Relaxed structures from a DFT study of atomic H adsorbed on hydroxylated wurtzite ZnO(0001), with 5.6 bridging OH per nm²

They can include metastable forms and reference structures, such as a clean host or a free molecule. Learned potentials proposed many of the starting structures, and made any amorphous part.

A slab (H13O54Zn48, net moment 1 μB), relaxed in r2SCAN+rVV10 with the first 54 atoms held:
115
Lattice="11.174 0 0 -5.587 9.677 0 0 0 29" pbc="T T F"
H 0.863 1.576 5
H 6.45 1.576 5
H 0.863 4.802 5
H 6.45 4.801 5
H 0.863 8.027 5
H 6.45 8.027 5
O 0.86 1.577 5.964
O 6.447 1.577 5.964
O 3.672 3.197 5.997
O 9.259 3.197 5.997
O 0.86 4.803 5.964
O 6.447 4.803 5.964
O -1.915 6.423 5.997
O 3.672 6.423 5.997
O 0.86 8.028 5.964
O 6.447 8.029 5.964
O -1.915 9.648 5.997
O 3.672 9.649 5.997
Zn 4.475 1.585 6.592
Zn 10.062 1.585 6.592
Zn 1.898 3.19 6.626
Zn 7.486 3.19 6.626
Zn -1.112 4.81 6.592
Zn 4.475 4.81 6.592
Zn -3.688 6.416 6.626
Zn 1.899 6.416 6.626
Zn -1.112 8.036 6.592
Zn 4.475 8.036 6.592
Zn -3.688 9.642 6.626
Zn 1.898 9.642 6.626
O 4.606 1.587 8.586
O 10.193 1.587 8.586
O 1.752 3.179 8.559
O 7.339 3.179 8.559
O -0.981 4.812 8.586
O 4.606 4.812 8.586
O 1.752 6.405 8.559
O 7.339 6.405 8.559
O -0.981 8.038 8.586
O 4.606 8.038 8.586
O -3.836 9.63 8.559
O 1.752 9.63 8.559
Zn 3.638 3.2 9.166
Zn 9.225 3.2 9.166
Zn -1.949 6.425 9.166
Zn 3.638 6.425 9.166
Zn -1.949 9.651 9.166
Zn 3.638 9.651 9.166
Zn 0.864 1.565 9.272
Zn 6.451 1.565 9.272
Zn 0.864 4.791 9.272
Zn 6.451 4.79 9.272
Zn 0.864 8.016 9.272
Zn 6.451 8.016 9.272
O 3.615 3.168 11.139
O 9.205 3.227 11.137
O -1.999 6.439 11.145
O 3.584 6.402 11.145
O 3.586 9.659 11.148
O 0.862 1.575 11.22
O 0.896 4.778 11.249
O 6.461 4.813 11.223
O 6.42 8.011 11.218
O -1.988 9.617 11.185
O 6.494 1.598 11.251
O 0.901 8.025 11.269
Zn 4.586 1.572 11.677
Zn 10.132 1.599 11.701
Zn -1.019 4.838 11.704
Zn 4.56 4.797 11.695
Zn -0.998 7.995 11.739
Zn 4.521 8.028 11.704
Zn 1.808 3.15 11.907
Zn 7.403 3.237 11.905
Zn 1.791 6.387 11.942
Zn 7.354 6.425 11.917
Zn -3.868 9.622 11.857
Zn 1.791 9.658 11.944
O 10.11 1.642 13.643
O 4.533 4.747 13.637
O 4.436 8.031 13.647
O 4.608 1.48 13.662
O -0.995 4.936 13.651
O -0.971 8.016 13.744
O 1.872 3.051 13.922
O 7.463 3.326 13.919
O 7.314 6.469 13.901
O -3.876 9.6 13.875
O 7.368 0.051 14.02
O 1.79 6.32 14.006
Zn -1.995 9.593 13.968
Zn 9.309 0.019 14.342
Zn 3.769 3.116 14.345
Zn -1.807 3.297 14.34
Zn 3.722 6.365 14.343
Zn 6.407 1.74 14.414
Zn 0.793 4.646 14.397
Zn -1.982 6.439 14.379
Zn 0.862 8.026 14.47
Zn 0.687 1.538 14.563
Zn 6.286 4.854 14.551
Zn 6.205 8.023 14.554
O 5.376 3.067 15.69
O -0.209 3.326 15.689
O 5.292 6.381 15.72
O 5.316 9.674 15.704
O -1.582 6.464 16.339
H -0.623 7.175 16.444
O 0.365 7.889 16.392
H 5.299 2.96 16.643
H -0.369 3.583 16.602
H 10.789 0.04 16.657
H 5.165 6.345 16.672
H -2.294 6.808 16.885
H 1.043 7.526 16.968

A slab (H12O54Zn48), relaxed in r2SCAN+rVV10 with the first 54 atoms held:
114
Lattice="11.174 0 0 -5.587 9.677 0 0 0 29" pbc="T T F"
H 0.863 1.576 5
H 6.45 1.576 5
H 0.863 4.802 5
H 6.45 4.801 5
H 0.863 8.027 5
H 6.45 8.027 5
O 0.86 1.577 5.964
O 6.447 1.577 5.964
O 3.672 3.197 5.997
O 9.259 3.197 5.997
O 0.86 4.803 5.964
O 6.447 4.803 5.964
O -1.915 6.423 5.997
O 3.672 6.423 5.997
O 0.86 8.028 5.964
O 6.447 8.029 5.964
O -1.915 9.648 5.997
O 3.672 9.649 5.997
Zn 4.475 1.585 6.592
Zn 10.062 1.585 6.592
Zn 1.898 3.19 6.626
Zn 7.486 3.19 6.626
Zn -1.112 4.81 6.592
Zn 4.475 4.81 6.592
Zn -3.688 6.416 6.626
Zn 1.899 6.416 6.626
Zn -1.112 8.036 6.592
Zn 4.475 8.036 6.592
Zn -3.688 9.642 6.626
Zn 1.898 9.642 6.626
O 4.606 1.587 8.586
O 10.193 1.587 8.586
O 1.752 3.179 8.559
O 7.339 3.179 8.559
O -0.981 4.812 8.586
O 4.606 4.812 8.586
O 1.752 6.405 8.559
O 7.339 6.405 8.559
O -0.981 8.038 8.586
O 4.606 8.038 8.586
O -3.836 9.63 8.559
O 1.752 9.63 8.559
Zn 3.638 3.2 9.166
Zn 9.225 3.2 9.166
Zn -1.949 6.425 9.166
Zn 3.638 6.425 9.166
Zn -1.949 9.651 9.166
Zn 3.638 9.651 9.166
Zn 0.864 1.565 9.272
Zn 6.451 1.565 9.272
Zn 0.864 4.791 9.272
Zn 6.451 4.79 9.272
Zn 0.864 8.016 9.272
Zn 6.451 8.016 9.272
O 3.594 3.15 11.147
O 9.192 3.234 11.135
O -1.982 6.438 11.117
O 3.638 6.406 11.127
O -2.006 9.631 11.122
O 0.851 1.622 11.206
O 0.872 4.788 11.231
O 6.47 4.806 11.212
O 0.913 8.026 11.239
O 6.453 8.02 11.197
O 3.583 9.637 11.151
O 6.459 1.571 11.268
Zn 10.127 1.595 11.694
Zn 4.565 4.771 11.691
Zn -1.017 8.032 11.697
Zn 4.574 8.031 11.748
Zn 4.536 1.537 11.755
Zn -1.032 4.852 11.762
Zn 7.385 3.216 11.905
Zn 1.825 6.379 11.881
Zn 7.383 6.431 11.921
Zn -3.856 9.657 11.855
Zn 1.785 3.188 11.973
Zn 1.788 9.639 11.971
O 10.03 1.623 13.62
O 4.564 4.681 13.622
O -0.942 8.087 13.622
O 4.503 1.4 13.72
O -1.069 4.954 13.699
O 4.581 8.022 13.68
O 1.636 0.061 13.784
O 7.4 3.249 13.917
O 1.921 6.33 13.863
O 7.386 6.422 13.86
O 1.81 3.195 13.977
O 1.764 9.645 14.081
Zn -1.857 3.29 14.31
Zn 3.821 6.357 14.301
Zn -2.1 9.507 14.287
Zn 6.324 1.67 14.413
Zn 3.723 3.094 14.36
Zn 0.833 7.885 14.371
Zn 3.751 9.635 14.351
Zn 0.628 1.608 14.541
Zn 6.329 4.865 14.483
Zn -1.905 6.59 14.504
Zn 0.709 4.822 14.58
Zn 6.403 8.059 14.696
O 10.88 0.019 15.73
O 5.305 2.958 15.725
O -0.303 3.237 15.698
O 5.35 6.306 15.703
O -0.025 6.524 15.716
O -2.791 8.168 15.711
H 5.21 6.157 16.642
H 10.753 0.076 16.68
H 5.2 2.821 16.67
H -0.429 3.225 16.651
H -0.019 6.598 16.674
H -2.641 8.256 16.655
